Relaxed structures: Im-3m Fe(110) on I-42d CuAlTe2(110)

9 cells of Fe(110) on 1 of CuAlTe2(110), with [1-11] along [1-11]; the film is strained by −0.6% and −1.3% in the plane and +1.1% along its normal. The learned potential PET-MAD placed the film on the substrate, for up to three pairs of terminations. DFT then relaxed up to 6 Å on each side of the interface, with the rest of the substrate held and the rest of the film rigid, and the same atoms of each slab alone.

The interface (Al9Cu9Fe54Te18), relaxed in r2SCAN+rVV10:
90
Lattice="7.3394 0 0 -2.4061 6.9338 0 0 0 43.2" pbc="T T F"
Te -0.092 2.566 6.746
Te 2.344 6.087 7.088
Cu 6.935 0.307 7.787
Al 1.873 3.648 7.879
Cu -0.842 3.397 9.04
Al 3.651 0.074 9.252
Te 3.84 2.682 9.277
Te -1.187 5.999 9.261
Te 0.058 2.599 11.339
Cu 2.492 3.472 11.322
Te 2.444 6.05 11.411
Al 4.923 6.899 11.382
Cu 3.67 0 13.499
Te 3.663 2.569 13.461
Al -1.203 3.467 13.499
Te -1.166 6.098 13.537
Cu 0 0 15.626
Al 2.467 3.467 15.626
Te 2.504 6.098 15.588
Te -0.007 2.569 15.664
Te -1.21 6.036 17.716
Al 3.67 0 17.754
Te 3.707 2.631 17.792
Cu -1.203 3.467 17.754
Te 0.081 2.614 19.834
Cu 2.483 3.508 19.853
Te 2.419 6.069 19.926
Al 4.923 6.913 19.889
Cu 3.458 0.191 21.808
Te 3.747 2.712 21.935
Al -1.069 3.388 22.068
Te -1.25 6.03 22.081
Te 0.482 2.311 24.01
Te 2.021 6.379 24.084
Al 3.064 3.731 24.283
Cu 4.687 6.318 24.259
Fe 2.784 0.659 26.168
Fe 5.244 0.736 26.232
Fe 1.046 5.215 26.245
Fe -1.38 5.3 26.227
Fe 3.543 5.282 26.237
Fe 0.327 0.701 26.29
Fe 1.884 2.94 26.315
Fe -0.594 2.999 26.292
Fe 4.311 2.99 26.336
Fe 1.083 1.83 28.319
Fe 3.531 1.808 28.304
Fe 5.976 1.822 28.316
Fe 0.277 4.144 28.31
Fe 2.723 4.134 28.309
Fe 5.178 4.139 28.306
Fe 1.934 6.445 28.266
Fe 4.381 6.446 28.285
Fe -0.509 6.456 28.27
Fe 0.264 0.665 30.318
Fe 2.712 0.665 30.313
Fe 5.156 0.664 30.313
Fe -0.542 2.982 30.323
Fe 1.909 2.98 30.327
Fe 4.352 2.978 30.322
Fe -1.337 5.297 30.317
Fe 1.107 5.296 30.31
Fe 3.557 5.291 30.311
Fe 1.087 1.824 32.332
Fe 3.534 1.824 32.332
Fe 5.98 1.824 32.332
Fe 0.285 4.135 32.332
Fe 2.732 4.135 32.332
Fe 5.178 4.135 32.332
Fe -0.517 6.446 32.332
Fe 1.93 6.446 32.332
Fe 4.376 6.446 32.332
Fe 0.265 0.668 34.372
Fe 2.712 0.668 34.372
Fe 5.158 0.668 34.372
Fe -0.537 2.979 34.372
Fe 1.909 2.979 34.372
Fe 4.356 2.979 34.372
Fe -1.339 5.29 34.372
Fe 1.108 5.29 34.372
Fe 3.554 5.29 34.372
Fe 1.087 1.824 36.412
Fe 3.534 1.824 36.412
Fe 5.98 1.824 36.412
Fe 0.285 4.135 36.412
Fe 2.732 4.135 36.412
Fe 5.178 4.135 36.412
Fe -0.517 6.446 36.412
Fe 1.93 6.446 36.412
Fe 4.376 6.446 36.412

The strained slab of Im-3m Fe(110) alone (Fe54), relaxed in r2SCAN+rVV10:
54
Lattice="7.3394 0 0 -2.4061 6.9338 0 0 0 24" pbc="T T F"
Fe 0.277 0.672 6.955
Fe 2.724 0.672 6.955
Fe 5.17 0.672 6.955
Fe -0.525 2.983 6.955
Fe 1.922 2.983 6.955
Fe 4.368 2.983 6.955
Fe -1.327 5.294 6.955
Fe 1.12 5.294 6.955
Fe 3.566 5.294 6.955
Fe 1.1 1.827 8.974
Fe 3.546 1.827 8.974
Fe 5.993 1.827 8.974
Fe 0.298 4.139 8.974
Fe 2.744 4.139 8.974
Fe 5.191 4.139 8.974
Fe -0.504 6.45 8.974
Fe 1.942 6.45 8.974
Fe 4.389 6.45 8.974
Fe 0.277 0.672 10.995
Fe 2.724 0.672 10.995
Fe 5.17 0.672 10.995
Fe -0.525 2.983 10.995
Fe 1.922 2.983 10.995
Fe 4.368 2.983 10.995
Fe -1.327 5.294 10.995
Fe 1.12 5.294 10.995
Fe 3.566 5.294 10.995
Fe 1.1 1.827 13.02
Fe 3.546 1.827 13.02
Fe 5.992 1.827 13.02
Fe 0.298 4.139 13.02
Fe 2.744 4.139 13.02
Fe 5.191 4.139 13.02
Fe -0.504 6.45 13.02
Fe 1.942 6.45 13.02
Fe 4.388 6.45 13.02
Fe 0.277 0.672 15.06
Fe 2.724 0.672 15.06
Fe 5.17 0.672 15.06
Fe -0.525 2.983 15.06
Fe 1.922 2.983 15.06
Fe 4.368 2.983 15.06
Fe -1.327 5.294 15.06
Fe 1.12 5.294 15.06
Fe 3.566 5.294 15.06
Fe 1.1 1.827 17.1
Fe 3.546 1.827 17.1
Fe 5.992 1.827 17.1
Fe 0.298 4.139 17.1
Fe 2.744 4.139 17.1
Fe 5.191 4.139 17.1
Fe -0.504 6.45 17.1
Fe 1.942 6.45 17.1
Fe 4.388 6.45 17.1
